Relaxed surfaces of HoNi2B2 (C2/c)

Miller indices refer to the conventional cell with roughly a = 8.3 Å, b = 5.2 Å, c = 6.8 Å, beta = 126.9°. A slab's termination, or an adsorbate's site, needn't be the most stable one. Unless it was free, the lattice is the bulk crystal's, which may come from another functional.

A (11-1) slab (8 B, 4 Ho and 8 Ni atoms), relaxed in RPBE:
20
Lattice="4.9861 0 0 -1.3433 5.9757 0 0 0 22.5318" pbc="T T F"
Ho 3.806 1.329 7.819
Ni 2.457 3.792 8.04
B 1.292 2.276 8.48
Ni 0.115 3.904 9.029
Ni 1.399 0.402 9.142
B 3.469 5.114 9.097
B 1.709 5.233 9.266
B 0.296 2.019 9.913
Ni 4.137 0.402 10.558
Ho 2.716 3.033 10.743
Ho 0.252 5.471 11.789
Ni 0.175 2.127 11.974
B 4.016 0.509 12.619
B 1.259 3.271 13.266
Ni 2.913 2.126 13.39
B -0.501 3.39 13.435
Ni 2.853 4.6 13.502
B 3.02 0.252 14.051
Ni 0.511 4.712 14.492
Ho 0.506 1.2 14.713

A (11-1) slab with N added as an adsorbate (8 B, 4 Ho, 1 N and 8 Ni atoms), relaxed in RPBE with the first 10 atoms held:
21
Lattice="4.9861 0 0 -1.3433 5.9757 0 0 0 22.5318" pbc="T T F"
Ho 3.806 1.329 6.569
Ni 2.457 3.792 6.79
B 1.292 2.276 7.23
Ni 0.115 3.904 7.779
B 3.469 5.114 7.847
Ni 1.399 0.402 7.892
B 1.709 5.233 8.016
B 0.296 2.019 8.663
Ni 4.137 0.402 9.308
Ho 2.716 3.033 9.493
Ho 0.249 5.495 10.55
Ni 0.183 2.124 10.731
B 4.02 0.515 11.404
Ni 2.89 2.158 12.028
B 1.234 3.307 11.98
B -0.524 3.434 12.136
Ni 2.829 4.605 12.169
B 3.054 0.282 12.843
Ni 0.514 4.602 13.334
Ho 0.461 1.338 13.607
N 2.397 0.35 14.084

A (11-1) slab with C added as an adsorbate (8 B, 1 C, 4 Ho and 8 Ni atoms), relaxed in RPBE with the first 10 atoms held:
21
Lattice="4.9861 0 0 -1.3433 5.9757 0 0 0 22.5318" pbc="T T F"
Ho 3.806 1.329 6.569
Ni 2.457 3.792 6.79
B 1.292 2.276 7.23
Ni 0.115 3.904 7.779
B 3.469 5.114 7.847
Ni 1.399 0.402 7.892
B 1.709 5.233 8.016
B 0.296 2.019 8.663
Ni 4.137 0.402 9.308
Ho 2.716 3.033 9.493
Ho 0.266 5.52 10.536
Ni 0.148 2.13 10.75
B 4.074 0.495 11.32
B 1.194 3.313 12.027
B -0.545 3.429 12.126
Ni 2.829 4.55 12.137
Ni 2.806 2.108 12.221
B 3.19 0.157 12.74
Ni 0.42 4.789 13.233
Ho 0.216 1.459 13.718
C 2.395 0.724 13.834

A (11-1) slab with H added as an adsorbate (8 B, 1 H, 4 Ho and 8 Ni atoms), relaxed in RPBE with the first 10 atoms held:
21
Lattice="4.9861 0 0 -1.3433 5.9757 0 0 0 22.5318" pbc="T T F"
Ho 3.806 1.329 6.569
Ni 2.457 3.792 6.79
B 1.292 2.276 7.23
Ni 0.115 3.904 7.779
B 3.469 5.114 7.847
Ni 1.399 0.402 7.892
B 1.709 5.233 8.016
B 0.296 2.019 8.663
Ni 4.137 0.402 9.308
Ho 2.716 3.033 9.493
Ho 0.246 5.441 10.525
Ni 0.167 2.126 10.735
B 4.04 0.504 11.347
B 1.23 3.269 12.046
Ni 2.911 2.106 12.152
B -0.505 3.405 12.206
Ni 2.804 4.57 12.194
B 3.046 0.221 12.756
Ni 0.541 4.699 13.363
Ho 0.514 1.125 13.502
H -0.182 5.292 14.659

A (11-1) slab with H added as an adsorbate (8 B, 1 H, 4 Ho and 8 Ni atoms), relaxed in RPBE with the first 10 atoms held:
21
Lattice="4.9861 0 0 -1.3433 5.9757 0 0 0 22.5318" pbc="T T F"
Ho 3.806 1.329 6.569
Ni 2.457 3.792 6.79
B 1.292 2.276 7.23
Ni 0.115 3.904 7.779
B 3.469 5.114 7.847
Ni 1.399 0.402 7.892
B 1.709 5.233 8.016
B 0.296 2.019 8.663
Ni 4.137 0.402 9.308
Ho 2.716 3.033 9.493
Ho 0.279 5.518 10.586
Ni 0.189 2.113 10.713
B 4.042 0.516 11.407
B 1.261 3.276 11.979
Ni 2.907 2.143 12.071
B -0.517 3.383 12.142
Ni 2.843 4.596 12.216
B 3.083 0.281 12.946
Ni 0.482 4.681 13.196
Ho 0.511 1.242 13.46
H 3.445 0.596 14.123

A (11-1) slab with CH3 added as an adsorbate (8 B, 1 C, 3 H, 4 Ho and 8 Ni atoms), relaxed in RPBE with the first 10 atoms held:
24
Lattice="4.9861 0 0 -1.3433 5.9757 0 0 0 22.5318" pbc="T T F"
Ho 3.806 1.329 6.569
Ni 2.457 3.792 6.79
B 1.292 2.276 7.23
Ni 0.115 3.904 7.779
B 3.469 5.114 7.847
Ni 1.399 0.402 7.892
B 1.709 5.233 8.016
B 0.296 2.019 8.663
Ni 4.137 0.402 9.308
Ho 2.716 3.033 9.493
Ho 0.243 5.442 10.53
Ni 0.16 2.145 10.736
B 4.028 0.521 11.336
B 1.218 3.286 12.063
Ni 2.9 2.124 12.166
B -0.512 3.417 12.235
Ni 2.799 4.588 12.179
B 3.034 0.23 12.73
Ni 0.54 4.715 13.401
Ho 0.512 1.108 13.499
C -0.168 5.365 15.248
H 3.737 5.251 15.465
H 1.508 0.368 15.679
H 0.339 4.628 15.89

A (11-1) slab with CH3 added as an adsorbate (8 B, 1 C, 3 H, 4 Ho and 8 Ni atoms), relaxed in RPBE with the first 10 atoms held:
24
Lattice="4.9861 0 0 -1.3433 5.9757 0 0 0 22.5318" pbc="T T F"
Ho 3.806 1.329 6.569
Ni 2.457 3.792 6.79
B 1.292 2.276 7.23
Ni 0.115 3.904 7.779
B 3.469 5.114 7.847
Ni 1.399 0.402 7.892
B 1.709 5.233 8.016
B 0.296 2.019 8.663
Ni 4.137 0.402 9.308
Ho 2.716 3.033 9.493
Ho 0.283 5.513 10.574
Ni 0.178 2.123 10.713
B 4.039 0.52 11.415
B 1.283 3.27 11.956
Ni 2.934 2.135 12.112
Ni 2.846 4.581 12.12
B -0.494 3.412 12.16
B 3.094 0.253 12.926
Ni 0.539 4.62 13.265
Ho 0.499 1.25 13.42
C 3.206 0.107 14.595
H 1.428 5.115 14.996
H 2.899 5.972 15.046
H 2.727 0.917 15.186

A (11-1) slab with CH3 added as an adsorbate (8 B, 1 C, 3 H, 4 Ho and 8 Ni atoms), relaxed in RPBE with the first 10 atoms held:
24
Lattice="4.9861 0 0 -1.3433 5.9757 0 0 0 22.5318" pbc="T T F"
Ho 3.806 1.329 6.569
Ni 2.457 3.792 6.79
B 1.292 2.276 7.23
Ni 0.115 3.904 7.779
B 3.469 5.114 7.847
Ni 1.399 0.402 7.892
B 1.709 5.233 8.016
B 0.296 2.019 8.663
Ni 4.137 0.402 9.308
Ho 2.716 3.033 9.493
Ho 0.243 5.489 10.562
Ni 0.163 2.137 10.712
B 4.014 0.524 11.368
B 1.256 3.26 12.013
Ni 2.924 2.124 12.125
B -0.502 3.401 12.161
Ni 2.847 4.599 12.208
B 3.014 0.238 12.749
Ni 0.533 4.697 13.235
Ho 0.512 1.261 13.7
C 0.424 1.832 15.981
H -0.354 2.569 16.252
H 1.384 2.215 16.372
H 0.194 0.913 16.558

A (11-1) slab with O added as an adsorbate (8 B, 4 Ho, 8 Ni and 1 O atoms), relaxed in RPBE with the first 10 atoms held:
21
Lattice="4.9861 0 0 -1.3433 5.9757 0 0 0 22.5318" pbc="T T F"
Ho 3.806 1.329 6.569
Ni 2.457 3.792 6.79
B 1.292 2.276 7.23
Ni 0.115 3.904 7.779
B 3.469 5.114 7.847
Ni 1.399 0.402 7.892
B 1.709 5.233 8.016
B 0.296 2.019 8.663
Ni 4.137 0.402 9.308
Ho 2.716 3.033 9.493
Ho 0.269 5.57 10.599
Ni 0.169 2.129 10.715
B 4.027 0.544 11.397
Ni 2.862 2.16 11.994
B 1.215 3.317 11.983
B -0.564 3.424 12.081
Ni 2.797 4.652 12.182
B 3.019 0.319 13.016
Ni 0.403 4.706 13.157
Ho 0.433 1.354 13.59
O 3.349 0.946 14.229

A (11-1) slab with O added as an adsorbate (8 B, 4 Ho, 8 Ni and 1 O atoms), relaxed in RPBE with the first 10 atoms held:
21
Lattice="4.9861 0 0 -1.3433 5.9757 0 0 0 22.5318" pbc="T T F"
Ho 3.806 1.329 6.569
Ni 2.457 3.792 6.79
B 1.292 2.276 7.23
Ni 0.115 3.904 7.779
B 3.469 5.114 7.847
Ni 1.399 0.402 7.892
B 1.709 5.233 8.016
B 0.296 2.019 8.663
Ni 4.137 0.402 9.308
Ho 2.716 3.033 9.493
Ho 0.272 5.487 10.543
Ni 0.176 2.112 10.719
B 4.051 0.502 11.444
B 1.266 3.294 11.937
Ni 2.919 2.115 12.061
B -0.506 3.407 12.131
Ni 2.841 4.592 12.186
B 3.08 0.248 12.907
Ni 0.538 4.549 13.31
Ho 0.607 1.322 13.521
O 2.487 0.27 14.2

A (11-1) slab (12 B, 6 Ho and 12 Ni atoms), relaxed in r2SCAN:
30
Lattice="4.9194 0 0 -1.3104 5.8904 0 0 0 26.5307" pbc="T T F"
Ho 3.774 1.289 7.811
Ni 2.457 3.716 8.075
B 1.302 2.215 8.466
Ni 0.149 3.821 9.01
Ni 1.39 0.372 9.127
B 3.463 5.016 9.084
B 1.712 5.147 9.258
B 0.32 1.97 9.911
Ni 4.122 0.376 10.542
Ho 2.703 2.946 10.72
Ho 0.278 5.425 11.725
Ni 0.15 2.126 11.939
B 3.944 0.56 12.529
B 1.246 3.254 13.163
Ni 2.779 4.568 13.178
Ni 2.901 2.127 13.353
B -0.486 3.441 13.368
B 3.047 0.244 14.002
Ni 0.611 4.569 14.591
Ho 0.483 1.27 14.806
Ho 2.977 3.749 15.811
Ni 2.869 0.428 15.988
B 0.44 4.725 16.62
B 3.968 1.547 17.273
Ni 0.681 0.432 17.404
B 2.217 1.679 17.446
Ni 0.612 2.873 17.521
B -0.541 4.48 18.065
Ni 3.223 2.979 18.455
Ho 1.906 5.406 18.72

A (021) slab (20 B, 10 Ho and 20 Ni atoms), relaxed in r2SCAN:
50
Lattice="6.0344 0 0 -0.1192 8.3406 0 0 0 26.5045" pbc="T T F"
B 0.026 5.562 8.14
B 2.943 3.395 8.237
Ni 4.185 1.933 8.505
Ho 4.291 7.349 8.542
Ho 1.493 1.111 8.572
Ni 1.087 4.016 8.61
Ni 4.701 4.324 8.579
Ni 1.513 6.488 8.838
B 2.837 4.976 8.873
B 5.751 2.818 9.4
B 5.228 1.269 10.008
B 1.85 7.603 10.429
Ni 3.134 6.048 10.604
Ni 3.722 0.249 10.864
Ho 3.327 3.132 10.934
Ho 0.238 5.181 10.937
Ni -0.037 8.067 10.918
Ni 0.511 2.273 11.192
B 1.829 0.773 11.295
B 4.508 7.01 11.764
B 3.946 5.469 12.36
B 0.768 3.363 12.843
Ni 2.07 1.824 13.01
Ni 4.929 3.916 13.241
Ho 2.177 7.287 13.202
Ho 5.262 0.989 13.303
Ni 2.51 4.36 13.264
Ni 5.368 6.452 13.495
B 0.636 4.913 13.661
B 3.492 2.807 14.145
B 2.93 1.266 14.741
B 5.609 7.503 15.209
Ni 0.893 6.004 15.312
Ni 1.441 0.209 15.587
Ho 1.165 3.095 15.567
Ho 4.111 5.144 15.571
Ni 3.716 8.027 15.64
Ni 4.304 2.228 15.901
B 5.589 0.673 16.075
B 2.211 7.007 16.496
B 1.687 5.458 17.105
B 4.601 3.3 17.631
Ni 5.925 1.788 17.667
Ni 2.737 3.952 17.925
Ni 0.317 4.26 17.895
Ho -0.089 7.165 17.933
Ho 3.147 0.927 17.963
Ni 3.253 6.343 18
B 4.496 4.881 18.268
B 1.378 2.714 18.365

A (110) slab (12 B, 6 Ho and 12 Ni atoms), relaxed in r2SCAN:
30
Lattice="4.9194 0 0 1.4566 5.856 0 0 0 26.6876" pbc="T T F"
Ho 4.94 3.006 7.836
B 2.72 1.765 8.096
Ni 3.501 0.071 8.432
B 1.714 5.174 9.106
Ni 1.324 0.991 9.25
Ni 2.326 3.255 9.184
B 3.437 4.917 9.197
Ni 5.083 4.226 10.154
B 1.144 2.486 10.633
Ho 3.707 1.279 10.83
Ho 2.663 4.586 11.77
B 5.213 3.308 11.933
Ni 1.319 1.634 12.454
Ni 5.042 4.866 13.193
B 4.71 0.658 13.314
B 2.977 0.979 13.374
Ni 4.101 2.626 13.495
Ni 1.448 0.002 14.233
B 3.93 4.184 14.754
Ho 1.561 2.907 14.918
Ho 3.979 0.357 15.858
B 3.079 5.006 16.054
Ni 4.06 3.266 16.534
Ni 1.443 0.645 17.438
B 0.786 2.576 17.491
Ni 1.898 4.237 17.504
B 2.51 2.318 17.582
Ni 4.185 1.565 18.255
B 1.504 5.727 18.592
Ho 4.203 4.486 18.852

A (010) slab (20 B, 10 Ho and 20 Ni atoms), relaxed in r2SCAN:
50
Lattice="6.8032 0 0 -1.7952 6.6708 0 0 0 27.3949" pbc="T T F"
Ho 0.803 3.335 7.91
Ni 6.021 0.795 8.009
Ni 2.389 5.875 8.009
B 4.021 1.128 8.186
B 4.389 5.542 8.186
B 5.124 2.3 8.79
B 3.285 4.37 8.79
Ho 1.701 0 9.101
Ni 3.206 2.496 9.327
Ni 5.204 4.174 9.327
Ni -0.165 2.452 10.215
Ni 1.771 4.219 10.215
Ho 5.102 0 10.48
B 1.811 2.206 10.688
B -0.204 4.464 10.688
B 0.689 1.13 11.484
B 0.917 5.541 11.484
Ho 4.205 3.335 11.787
Ni 2.661 0.845 11.904
Ni -1.055 5.825 11.904
Ni 6.082 0.848 12.895
Ni 2.327 5.822 12.895
Ho 0.803 3.335 12.977
B 4.085 1.131 13.294
B 4.324 5.54 13.294
B 5.222 2.204 14.101
B 3.188 4.466 14.101
Ho 1.701 0 14.418
Ni 3.225 2.487 14.5
Ni 5.185 4.184 14.5
Ni -0.157 2.49 15.491
Ni 1.763 4.181 15.491
Ho 5.102 0 15.608
B 1.815 2.205 15.911
B -0.208 4.465 15.911
B 0.693 1.129 16.707
B 0.913 5.542 16.707
Ho 4.205 3.335 16.915
Ni 2.669 0.884 17.18
Ni -1.062 5.787 17.18
Ni 6.101 0.839 18.068
Ni 2.308 5.832 18.068
Ho 0.803 3.335 18.294
B 4.183 1.035 18.605
B 4.227 5.636 18.605
B 5.286 2.207 19.209
B 3.123 4.464 19.209
Ni 3.286 2.54 19.385
Ni 5.123 4.131 19.385
Ho 1.701 0 19.485
